Relaxed surfaces of WTa4Ga3C (P6322)

Miller indices refer to the conventional cell with roughly a = 7.7 Å, c = 5.2 Å. A slab's termination, or an adsorbate's site, needn't be the most stable one. Unless it was free, the lattice is the bulk crystal's, which may come from another functional.

A (10-10) slab (4 C, 12 Ga, 16 Ta and 4 W atoms), relaxed in r2SCAN:
36
Lattice="5.2864 0 0 0 7.6353 0 0 0 26.9052" pbc="T T F"
Ga 0.084 1.565 7.361
Ga 2.559 6.07 7.361
Ta 3.965 3.818 7.938
W 1.322 3.818 8.056
Ta 2.651 0.933 8.613
Ta 5.278 6.702 8.613
C 1.322 0 10.119
C 3.965 0 10.118
Ta 0.018 1.781 10.148
Ta 2.626 5.854 10.148
Ga 2.69 3.114 10.159
Ga 5.24 4.522 10.159
Ta 2.643 0.886 11.689
Ta 0 6.749 11.689
Ta 1.322 3.818 12.34
W 3.965 3.818 12.362
Ga 5.283 1.56 12.845
Ga 2.647 6.075 12.845
Ga 2.64 2.258 14.061
Ga 0.004 5.378 14.061
W 1.322 0 14.543
Ta 3.965 0 14.565
Ta 0 2.932 15.217
Ta 2.643 4.704 15.217
Ga 0.046 0.704 16.746
Ga 2.597 6.931 16.746
Ta 2.661 2.036 16.757
C 1.322 3.818 16.787
C 3.965 3.818 16.786
Ta 5.269 5.599 16.757
Ta 0.008 2.885 18.292
Ta 2.635 4.751 18.292
W 3.965 0 18.849
Ta 1.322 0 18.967
Ga 2.727 2.253 19.544
Ga 5.202 5.382 19.544

A (11-20) slab (6 C, 18 Ga, 24 Ta and 6 W atoms), relaxed in r2SCAN:
54
Lattice="5.2864 0 0 0 13.2247 0 0 0 26.1097" pbc="T T F"
Ga 0.082 2.623 7.574
Ga 5.204 10.602 7.574
Ta 0 0 7.713
Ta 2.642 1.612 8.43
Ta 2.644 11.613 8.43
Ga 0 6.612 8.517
Ta 3.955 4.293 9.18
Ta 1.331 8.931 9.18
C 1.344 0.001 9.275
C 3.942 -0.001 9.275
W 1.303 4.312 9.259
W 3.983 8.913 9.259
Ga 2.643 6.612 9.535
Ta 0.009 1.564 10.209
Ta 5.278 11.66 10.209
Ga 2.662 2.688 10.823
Ga 2.625 10.536 10.823
Ta 2.643 0 11.033
Ta 0 6.612 11.327
Ga 5.247 3.96 11.51
Ga 0.039 9.265 11.51
Ta 2.624 5.078 12.105
Ta 2.663 8.147 12.105
Ga 0 0 12.374
Ta 1.322 2.224 13.055
W 3.965 2.204 13.055
C 1.322 6.619 13.055
C 3.965 6.606 13.055
W 1.322 11.02 13.055
Ta 3.965 11 13.055
Ga 2.643 0 13.736
Ta 0.019 5.078 14.005
Ta 5.267 8.147 14.005
Ga 2.682 3.96 14.6
Ga 2.604 9.265 14.6
Ta 2.643 6.612 14.783
Ta 0 0 15.077
Ga 5.268 2.688 15.287
Ga 0.018 10.536 15.287
Ta 2.634 1.564 15.9
Ta 2.652 11.66 15.9
Ga 0 6.612 16.574
C 1.299 0.001 16.835
C 3.988 -0.001 16.835
W 1.34 4.312 16.851
Ta 3.975 4.293 16.929
Ta 1.312 8.931 16.929
W 3.947 8.913 16.851
Ga 2.643 6.612 17.592
Ta 0.001 1.612 17.679
Ta 5.285 11.613 17.679
Ta 2.643 0 18.397
Ga 2.561 2.623 18.536
Ga 2.725 10.602 18.536

A (21-30) slab (10 C, 30 Ga, 40 Ta and 10 W atoms), relaxed in r2SCAN:
90
Lattice="5.2864 0 0 0 20.2011 0 0 0 28.9736" pbc="T T F"
Ga 0.115 2.362 7.41
Ta 0.003 19.976 8.022
Ta 2.661 1.439 8.441
Ga 5.219 17.362 8.375
Ta 3.966 4.321 8.685
W 1.324 4.306 8.808
Ga 2.56 6.641 8.827
Ta 2.653 18.494 9.038
C 1.353 0.031 9.565
C 3.953 0.032 9.576
Ga 0.066 9.506 9.806
Ga 5.28 13.597 10.015
Ta 0.032 1.728 10.187
Ta 5.284 6.807 10.218
Ta 1.333 15.997 10.264
W 3.987 15.998 10.335
Ga 2.696 2.958 10.574
Ta 2.648 8.602 10.796
Ta 5.283 18.873 10.77
Ga 5.233 4.284 11.019
Ga 2.639 13.778 11.042
W 1.291 11.444 11.127
Ta 3.949 11.422 11.06
Ta 2.648 0.355 11.299
Ta 2.624 5.54 11.398
Ga 2.626 17.874 11.594
C 1.31 7.219 11.94
C 3.957 7.222 11.936
Ta 5.279 8.895 12.534
Ga 0.033 16.761 12.491
Ga 5.283 0.586 12.624
Ta 1.32 2.884 12.844
Ta 0.001 14.116 12.78
W 3.965 2.873 12.867
Ga 2.653 10.151 12.967
Ta 5.281 5.873 13.154
Ta 2.659 15.765 13.292
Ga 5.248 11.515 13.409
Ta 2.631 7.551 13.694
Ta 3.962 18.742 13.712
W 1.316 18.758 13.709
Ta 2.626 12.739 13.827
Ga 2.635 0.842 13.975
Ga 2.645 4.863 14.013
C 1.321 14.435 14.488
C 3.964 14.423 14.486
Ga 0.002 3.794 14.961
Ga 5.278 7.816 14.999
Ta 5.269 16.12 15.146
Ta 5.274 1.106 15.279
Ta 1.319 10.117 15.261
W 3.959 10.101 15.265
Ga 2.605 17.344 15.564
Ta 0.016 13.094 15.682
Ta 2.638 2.785 15.819
Ga 0.01 18.708 16.007
W 1.322 5.785 16.107
Ta 3.963 5.773 16.13
Ta 2.644 14.743 16.194
Ga 2.64 8.071 16.349
Ta 2.636 19.964 16.44
Ga 2.676 12.098 16.482
C 1.313 1.435 17.038
C 3.953 1.439 17.033
Ga 5.269 10.984 17.38
Ta 5.268 3.118 17.576
Ta 0.005 8.302 17.675
W 3.934 17.414 17.846
Ga 5.282 15.08 17.931
Ta 1.306 17.437 17.913
Ga 2.589 4.374 17.954
Ta 0.005 0.056 18.178
Ta 2.639 9.986 18.204
Ga 0.053 5.7 18.4
W 1.343 12.861 18.639
Ta 3.976 12.862 18.71
Ta 2.641 1.851 18.756
Ta 2.675 6.93 18.786
Ga 2.637 15.261 18.959
Ga 2.709 19.353 19.167
C 1.31 8.626 19.398
C 3.997 8.626 19.408
Ta 0.01 10.365 19.936
Ga 5.203 2.016 20.146
W 3.968 4.352 20.165
Ta 1.323 4.337 20.288
Ta 0.018 7.219 20.533
Ga 2.576 11.497 20.598
Ta 2.647 8.882 20.952
Ga 2.758 6.296 21.564

A (10-11) slab (6 C, 18 Ga, 24 Ta and 6 W atoms), relaxed in r2SCAN with the first 20 atoms held:
54
Lattice="7.6353 0 0 3.8176 8.4658 0 0 0 26.7014" pbc="T T F"
Ta 6.742 2.859 10.993
Ta 3.818 4.197 11.616
Ga 9.896 6.36 11.579
Ta 1.787 1.651 11.96
Ga 4.522 1.651 11.96
Ga 6.079 5.407 12.341
Ta 7.635 7.569 12.304
Ta 6.742 0.442 12.926
C 7.635 2.476 12.992
Ta 8.529 4.51 13.058
Ga 5.374 8.01 13.644
W 3.818 5.848 13.68
Ga 3.114 3.301 14.024
Ta 5.848 3.301 14.024
W 3.818 0.754 14.368
Ga 9.192 7.058 14.405
Ta 8.529 2.092 14.991
C 7.635 4.126 15.057
Ta 6.742 6.161 15.122
Ga 6.079 1.195 15.708
Ta 3.502 0.897 7.542
Ga 2.393 3.313 7.528
Ga 8.402 6.946 7.72
Ta 7.711 4.333 8.081
Ga 6.058 2.181 8.153
Ta 5.699 6.969 8.196
C 3.792 7.64 8.697
Ta 0.901 1.188 8.989
Ta 2.862 5.72 8.998
Ga 5.323 4.602 9.294
W 3.801 2.463 9.549
Ta 9.703 8.455 9.823
Ga 3.144 0.005 9.978
Ga 9.174 3.713 10.23
W 7.628 5.871 10.181
C 7.631 0.778 10.913
Ta 4.734 7.237 10.915
Ta 3.801 7.504 15.797
Ga 4.516 4.929 16.028
Ta 9.414 4.915 16.069
Ga 2.303 0.18 16.353
Ta 3.72 2.427 16.509
C 7.642 5.829 17.031
Ta 6.704 3.705 17.055
Ta 8.576 7.872 17.267
W 7.82 0.785 17.748
Ta 5.778 6.567 17.946
Ga 1.479 3.016 18.29
W 3.948 4.136 18.421
Ga 3.169 6.741 18.451
Ga 5.46 1.87 18.628
Ta 8.465 5.59 18.85
Ta 2.959 0.815 18.896
C 7.338 7.34 19.224

A (11-22) slab (10 C, 30 Ga, 40 Ta and 10 W atoms), relaxed in r2SCAN:
90
Lattice="9.2868 0 0 0 13.2247 0 0 0 24.9642" pbc="T T F"
Ga 1.129 0.134 7.5
Ga 9.136 3.917 7.459
Ga 4.139 3.884 7.747
Ga 0.396 9.247 7.829
Ta 5.75 1.589 7.948
Ta 5.638 11.692 8.022
C 7.124 13.219 7.953
C 2.391 6.591 8.125
Ta 7.054 8.885 8.109
Ga 4.405 9.282 8.133
Ta 2.309 11.065 8.113
W 1.971 2.558 8.262
W 6.661 4.293 8.318
Ta 0.392 6.543 8.264
Ga 3.552 0.168 8.371
Ta 4.509 6.574 8.408
Ta 8.522 1.533 8.836
Ta 8.529 11.67 8.759
Ga 7.149 6.597 9.446
Ta 2.408 4.978 9.703
Ta 2.426 8.185 9.685
Ta 3.932 2.266 10.133
Ta 8.584 4.388 10.191
Ga 6.56 10.483 10.196
W 3.892 11.085 10.195
Ga 6.585 2.649 10.281
W 8.501 8.756 10.277
Ta 6.315 13.188 10.301
C 8.525 13.18 10.311
C 3.873 6.58 10.358
Ta 1.52 13.19 10.38
Ga 1.259 10.499 10.477
Ga 1.297 2.651 10.668
Ta 5.419 5.041 10.925
Ta 5.419 8.152 10.937
Ga 0.626 6.607 11.007
Ga 4.04 0.032 11.711
Ta 8.561 1.493 11.923
Ta 8.566 11.661 11.926
Ga 3.355 9.323 12.223
Ga 3.341 3.896 12.282
Ta 3.168 6.612 12.436
W 5.396 2.213 12.482
W 0.752 4.416 12.482
C 5.396 6.618 12.482
Ta 7.623 6.612 12.528
Ta 0.752 8.838 12.482
Ta 5.396 11.041 12.482
C 0.752 13.184 12.482
Ga 7.451 3.896 12.682
Ga 7.436 9.323 12.742
Ta 2.23 1.493 13.041
Ta 2.226 11.661 13.038
Ga 6.751 0.032 13.253
Ta 5.372 5.041 14.039
Ga 0.878 6.607 13.957
Ta 5.373 8.152 14.027
Ga 0.208 2.651 14.296
Ga 0.246 10.499 14.488
C 6.918 6.58 14.606
Ta 9.271 13.19 14.584
Ga 4.206 2.649 14.683
W 2.29 8.756 14.687
C 2.266 13.18 14.653
Ta 4.477 13.188 14.663
Ta 6.859 2.266 14.831
Ta 2.207 4.388 14.773
Ga 4.231 10.483 14.769
W 6.899 11.085 14.769
Ta 8.384 4.978 15.261
Ta 8.365 8.185 15.279
Ga 3.643 6.597 15.518
Ta 2.27 1.533 16.128
Ta 2.263 11.67 16.205
Ga 7.24 0.168 16.593
W 4.131 4.293 16.646
Ta 6.282 6.574 16.557
W 8.82 2.558 16.702
Ta 1.112 6.543 16.7
C 8.401 6.591 16.839
Ga 6.387 9.282 16.831
Ta 3.738 8.885 16.855
Ta 8.483 11.065 16.851
Ta 5.153 11.692 16.942
Ta 5.042 1.589 17.017
C 3.668 13.219 17.011
Ga 1.109 9.247 17.136
Ga 6.652 3.884 17.217
Ga 0.375 0.134 17.464
Ga 1.656 3.917 17.505
